Relaxed structures from a DFT study of these cases:
- aniline adsorbed on hydroxylated monoclinic HfO2(-111), with 2.3 terminal OH and 2.3 bridging OH per nm²
- the reaction aniline → NHPh* + H* (by N-H scission) on hydroxylated monoclinic HfO2(-111), with 2.3 terminal OH and 2.3 bridging OH per nm²
- the reaction OH* + aniline → NHPh* + H2O on hydroxylated monoclinic HfO2(-111), with 2.3 terminal OH and 2.3 bridging OH per nm²

They can include metastable forms and reference structures, such as a clean host or a free molecule. Learned potentials proposed many of the starting structures, and made any amorphous part.

A slab (C6H19Hf36NO78), relaxed in r2SCAN+rVV10 with the first 45 atoms held:
140
Lattice="11.8704 0 0 -4.9449 11.0328 0 0 0 32.5" pbc="T T F"
H 5.751 0.775 6.004
H 0.148 4.439 6
H 6.411 8.122 6.001
O 6.536 0.742 6.556
O 0.933 4.409 6.553
O 7.196 8.091 6.554
H 7.313 2.317 6.789
H 1.708 5.995 6.787
H -3.897 9.674 6.787
O 7.827 3.063 7.194
O 2.221 6.74 7.193
O -3.384 10.418 7.194
O 10.59 0.437 7.717
O 4.985 4.115 7.717
O -0.62 7.793 7.717
O 4.18 0.523 7.891
O -1.425 4.201 7.891
O 4.84 7.878 7.891
O 1.743 1.992 8.309
Hf 9.5 2.307 8.263
O 8.008 5.67 8.308
Hf 3.895 5.984 8.263
O 2.403 9.348 8.307
Hf -1.71 9.662 8.263
Hf 6.26 0.164 8.485
O 8.253 0.694 8.528
Hf 3.756 2.563 8.468
Hf 0.655 3.841 8.484
O 2.648 4.372 8.528
Hf -1.849 6.241 8.467
Hf 6.92 7.519 8.484
O -2.957 8.05 8.527
Hf 4.416 9.918 8.467
Hf 0.508 0.409 8.787
Hf 6.774 4.087 8.787
Hf 1.168 7.764 8.787
O 5.817 2.116 9.188
O 0.213 5.793 9.187
O 6.478 9.47 9.187
O -0.556 2.245 9.378
O 5.71 5.923 9.378
O 0.104 9.6 9.378
O 8.502 3.201 9.728
O 2.897 6.879 9.728
O -2.708 10.556 9.728
O 3.696 2.763 10.432
O -1.912 6.438 10.433
O 4.368 10.121 10.438
O 6.611 0.146 10.797
O 1.005 3.826 10.78
O 7.276 7.516 10.8
O 0.21 0.293 10.945
O 6.466 3.973 10.932
O 0.86 7.659 10.946
Hf 5.494 1.977 11.295
Hf -0.113 5.651 11.292
Hf 6.147 9.337 11.297
Hf -0.266 2.275 11.546
Hf 5.993 5.952 11.54
O 4.223 0.415 11.612
O -1.381 4.082 11.621
O 4.888 7.77 11.626
Hf 0.385 9.637 11.605
O 9.628 1.668 11.675
Hf 8.512 3.472 11.744
O 4.021 5.366 11.67
Hf 2.896 7.178 11.745
O -1.598 9.035 11.687
Hf -2.68 10.867 11.753
Hf 8.353 0.113 11.996
Hf 2.755 3.805 11.976
Hf -2.843 7.46 11.983
O 1.768 1.808 12.348
O 8.033 5.448 12.336
O 2.447 9.154 12.345
O 7.23 1.948 12.506
O 1.624 5.637 12.489
O -3.965 9.315 12.55
O 4.56 3.017 12.839
O -1.074 6.657 12.842
O 5.222 10.344 12.863
O -0.288 2.516 13.58
O 5.992 6.203 13.578
O 0.379 9.875 13.618
O 8.788 3.507 13.921
O 3.188 7.187 13.912
O -2.395 10.932 13.936
O 2.426 3.696 14.057
O -3.243 7.282 14.073
O 3.094 11.023 14.086
Hf 1.471 1.695 14.51
Hf 7.759 5.329 14.462
Hf 2.094 9.048 14.496
O -0.011 5.037 14.737
Hf -3.582 9.302 14.699
O 5.577 1.417 14.814
Hf 7.568 1.91 14.842
Hf 4.495 3.238 14.799
Hf 1.965 5.603 14.816
Hf -1.125 6.863 14.803
O 6.296 8.718 14.817
Hf 5.163 10.559 14.823
O 0.262 0.071 15.027
Hf -1.266 3.444 15.044
Hf 4.967 7.157 14.995
O 0.891 7.429 15.016
O 6.516 3.791 15.064
O -1.589 8.84 15.2
Hf -0.655 10.863 15.239
O 9.674 1.55 15.416
O 4.058 5.275 15.454
O 3.935 9.012 15.546
O 3.235 1.79 15.55
O -2.359 5.311 15.578
O 0.407 2.704 16.112
O 1.173 10.05 16.074
O 6.636 6.353 16.167
H 0.923 3.455 16.508
H 1.637 10.754 16.579
O 1.681 5.002 16.743
H 6.391 5.624 16.749
O 7.354 1.385 16.784
H 7.52 7.714 16.782
O 8.006 8.575 16.783
H -0.057 8.422 17.242
N -1.422 10.728 17.22
H 8.167 1.344 17.293
H 2.475 4.962 17.283
H -3.094 8.52 17.376
H 3.055 0.536 17.539
C -0.78 8.519 18.041
C -1.496 9.733 18.17
H -0.366 6.58 18.83
C -0.941 7.491 18.962
C -2.343 9.857 19.292
H -2.904 10.778 19.42
C -1.804 7.624 20.045
C -2.491 8.825 20.206
H -1.925 6.819 20.759
H -3.158 8.958 21.05

A slab (C6H17Hf36NO77), relaxed in r2SCAN+rVV10 with the first 45 atoms held:
137
Lattice="11.8704 0 0 -4.9449 11.0328 0 0 0 32.5" pbc="T T F"
H 5.751 0.775 6.004
H 0.148 4.439 6
H 6.411 8.122 6.001
O 6.536 0.742 6.556
O 0.933 4.409 6.553
O 7.196 8.091 6.554
H 7.313 2.317 6.789
H 1.708 5.995 6.787
H -3.897 9.674 6.787
O 7.827 3.063 7.194
O 2.221 6.74 7.193
O -3.384 10.418 7.194
O 10.59 0.437 7.717
O 4.985 4.115 7.717
O -0.62 7.793 7.717
O 4.18 0.523 7.891
O -1.425 4.201 7.891
O 4.84 7.878 7.891
O 1.743 1.992 8.309
Hf 9.5 2.307 8.263
O 8.008 5.67 8.308
Hf 3.895 5.984 8.263
O 2.403 9.348 8.307
Hf -1.71 9.662 8.263
Hf 6.26 0.164 8.485
O 8.253 0.694 8.528
Hf 3.756 2.563 8.468
Hf 0.655 3.841 8.484
O 2.648 4.372 8.528
Hf -1.849 6.241 8.467
Hf 6.92 7.519 8.484
O -2.957 8.05 8.527
Hf 4.416 9.918 8.467
Hf 0.508 0.409 8.787
Hf 6.774 4.087 8.787
Hf 1.168 7.764 8.787
O 5.817 2.115 9.188
O 0.213 5.793 9.187
O 6.478 9.47 9.187
O -0.555 2.245 9.378
O 5.71 5.923 9.378
O 0.105 9.6 9.378
O 8.502 3.201 9.729
O 2.897 6.879 9.728
O -2.708 10.556 9.728
O 3.696 2.77 10.431
O -1.898 6.432 10.431
O 4.358 10.114 10.44
O 6.614 0.141 10.793
O 1.01 3.834 10.786
O 7.271 7.523 10.804
O 0.201 0.288 10.938
O 6.465 3.98 10.949
O 0.862 7.655 10.939
Hf 5.496 1.986 11.292
Hf -0.099 5.649 11.297
Hf 6.133 9.333 11.287
Hf -0.27 2.277 11.543
O 4.228 0.411 11.594
O -1.376 4.086 11.618
Hf 5.992 5.967 11.612
O 4.879 7.772 11.615
Hf 0.384 9.626 11.556
O 9.628 1.664 11.675
Hf 8.511 3.486 11.748
O 4.027 5.366 11.706
O -1.607 9.038 11.671
Hf -2.683 10.88 11.727
Hf 2.911 7.178 11.77
Hf 8.355 0.115 11.994
Hf 2.756 3.801 11.989
Hf -2.835 7.444 11.96
O 1.759 1.803 12.327
O 8.053 5.463 12.329
O 2.407 9.156 12.365
O 7.234 1.95 12.494
O 1.643 5.64 12.509
O -3.985 9.316 12.541
O 4.53 2.98 12.837
O -1.044 6.684 12.841
O 5.223 10.317 12.884
O -0.303 2.503 13.573
O 6.044 6.283 13.63
O 0.315 9.837 13.602
O 8.802 3.508 13.913
O -2.39 10.907 13.864
O 3.187 7.252 13.974
O 2.374 3.63 14.066
O -3.161 7.333 14.052
O 3.068 11.03 14.065
Hf 1.471 1.704 14.501
Hf 7.726 5.339 14.48
Hf 2.115 9.041 14.519
Hf -3.624 9.311 14.599
O 5.585 1.35 14.73
O -0.019 5.068 14.698
Hf 7.574 1.915 14.808
Hf 4.474 3.196 14.8
Hf 2.006 5.609 14.812
Hf -1.117 6.866 14.808
Hf 5.162 10.604 14.843
O 0.283 0.099 15.012
Hf -1.257 3.472 15.03
O 6.503 3.738 14.981
O 0.865 7.455 15.037
O 6.341 8.8 15.075
Hf -0.627 10.827 15.064
O 4.069 5.172 15.175
Hf 4.957 7.183 15.255
O 9.652 1.564 15.43
O -1.765 8.967 15.498
O 3.909 9.125 15.549
O 3.248 1.64 15.579
O -2.335 5.327 15.564
O 0.411 2.719 16.086
O 6.801 6.328 16.065
O 1.039 10.059 16.121
H 0.937 3.474 16.484
H 1.551 10.809 16.523
O 7.274 1.344 16.742
O 1.695 4.954 16.692
H 6.906 6.174 17.006
H 5.544 4.607 17.137
H 8.061 1.306 17.292
N 4.291 6.994 17.252
H 2.394 4.972 17.356
H 3.829 7.827 17.6
C 4.914 4.75 18.006
C 4.236 5.978 18.184
H 5.35 2.802 18.761
C 4.807 3.725 18.939
C 3.461 6.11 19.355
H 2.92 7.038 19.517
C 4.027 3.876 20.079
C 3.361 5.082 20.277
H 3.942 3.074 20.801
H 2.748 5.223 21.16

A slab (C6H19Hf36NO78), relaxed in r2SCAN+rVV10 with the first 45 atoms held:
140
Lattice="11.8704 0 0 -4.9449 11.0328 0 0 0 32.5" pbc="T T F"
H 5.751 0.775 6.004
H 0.148 4.439 6
H 6.411 8.122 6.001
O 6.536 0.742 6.556
O 0.933 4.409 6.553
O 7.196 8.091 6.554
H 7.313 2.317 6.789
H 1.708 5.995 6.787
H -3.897 9.674 6.787
O 7.827 3.063 7.194
O 2.221 6.74 7.193
O -3.384 10.418 7.194
O 10.59 0.437 7.717
O 4.985 4.115 7.717
O -0.62 7.793 7.717
O 4.18 0.523 7.891
O -1.425 4.201 7.891
O 4.84 7.878 7.891
O 1.743 1.992 8.309
Hf 9.5 2.307 8.263
O 8.008 5.67 8.308
Hf 3.895 5.984 8.263
O 2.403 9.348 8.307
Hf -1.71 9.662 8.263
Hf 6.26 0.164 8.485
O 8.253 0.694 8.528
Hf 3.756 2.563 8.468
Hf 0.655 3.841 8.484
O 2.648 4.372 8.528
Hf -1.849 6.241 8.467
Hf 6.92 7.519 8.484
O -2.957 8.05 8.527
Hf 4.416 9.918 8.467
Hf 0.508 0.409 8.787
Hf 6.774 4.087 8.787
Hf 1.168 7.764 8.787
O 5.817 2.115 9.188
O 0.213 5.793 9.187
O 6.478 9.47 9.187
O -0.555 2.245 9.378
O 5.71 5.923 9.378
O 0.105 9.6 9.378
O 8.502 3.201 9.729
O 2.897 6.879 9.728
O -2.708 10.556 9.728
O 3.697 2.773 10.434
O -1.903 6.445 10.433
O 4.361 10.122 10.434
O 6.615 0.15 10.784
O 1.012 3.826 10.788
O 7.271 7.504 10.794
O 0.206 0.298 10.938
O 6.468 3.982 10.942
O 0.865 7.652 10.94
Hf 5.491 1.98 11.292
Hf -0.11 5.652 11.29
Hf 6.15 9.332 11.297
Hf -0.267 2.277 11.546
Hf 0.393 9.633 11.539
O 4.221 0.412 11.601
O -1.376 4.088 11.611
Hf 5.993 5.959 11.583
O 4.882 7.769 11.618
O 9.631 1.683 11.68
Hf 8.51 3.499 11.749
O 4.016 5.358 11.69
O -1.584 9.029 11.684
Hf -2.698 10.844 11.748
Hf 2.911 7.171 11.755
Hf 8.363 0.126 11.981
Hf 2.754 3.793 11.992
Hf -2.853 7.468 11.984
O 8.043 5.473 12.349
O 2.432 9.15 12.348
O 1.77 1.786 12.354
O 7.236 1.961 12.494
O 1.628 5.63 12.517
O -3.978 9.305 12.513
O 4.538 2.994 12.843
O -1.056 6.652 12.847
O 5.219 10.359 12.851
O -0.267 2.553 13.584
O 5.995 6.223 13.61
O 0.381 9.913 13.562
O 8.816 3.521 13.917
O 3.213 7.21 13.943
O -2.401 10.875 13.917
O 8.033 0.011 14.063
O 2.399 3.643 14.097
O -3.17 7.343 14.079
Hf 1.485 1.668 14.5
Hf 7.726 5.358 14.502
Hf 2.125 9.051 14.488
O 5.606 1.382 14.742
Hf 7.594 1.929 14.811
Hf 4.497 3.201 14.804
Hf 2.028 5.617 14.794
Hf -1.104 6.889 14.798
O 6.264 8.756 14.829
Hf -3.613 9.278 14.805
Hf 5.158 10.587 14.813
O 0.024 5.074 14.858
O 0.255 0.096 15.005
Hf -1.263 3.471 15.035
O 6.516 3.76 15.007
O 0.898 7.465 14.957
Hf -0.593 10.825 15.035
Hf 4.984 7.179 15.14
O 4.076 5.182 15.314
O 9.676 1.583 15.421
O -1.53 8.919 15.403
O 3.906 9.078 15.503
O 3.263 1.65 15.58
O -2.333 5.339 15.564
O 0.423 2.679 16.128
O 6.77 6.37 16.1
O 1.073 10.062 16.097
H 7.298 7.111 16.488
H 1.598 10.813 16.491
H 0.975 3.34 16.574
O 7.313 1.311 16.73
O 1.939 5.451 16.834
O -3.809 8.685 16.756
H -2.959 8.634 17.203
H 8.098 1.191 17.272
H 1.107 5.688 17.252
H 3.509 6.425 17.443
N 4.354 7.014 17.431
H 5.133 6.461 17.78
H 6.282 8.735 18.089
C 4.185 8.235 18.157
H 2.053 8.039 18.276
C 5.29 9.047 18.402
C 2.91 8.663 18.505
C 5.107 10.293 18.989
C 2.737 9.908 19.094
H 5.969 10.926 19.165
H 1.739 10.246 19.344
C 3.832 10.729 19.338
H 8.637 0.668 19.798
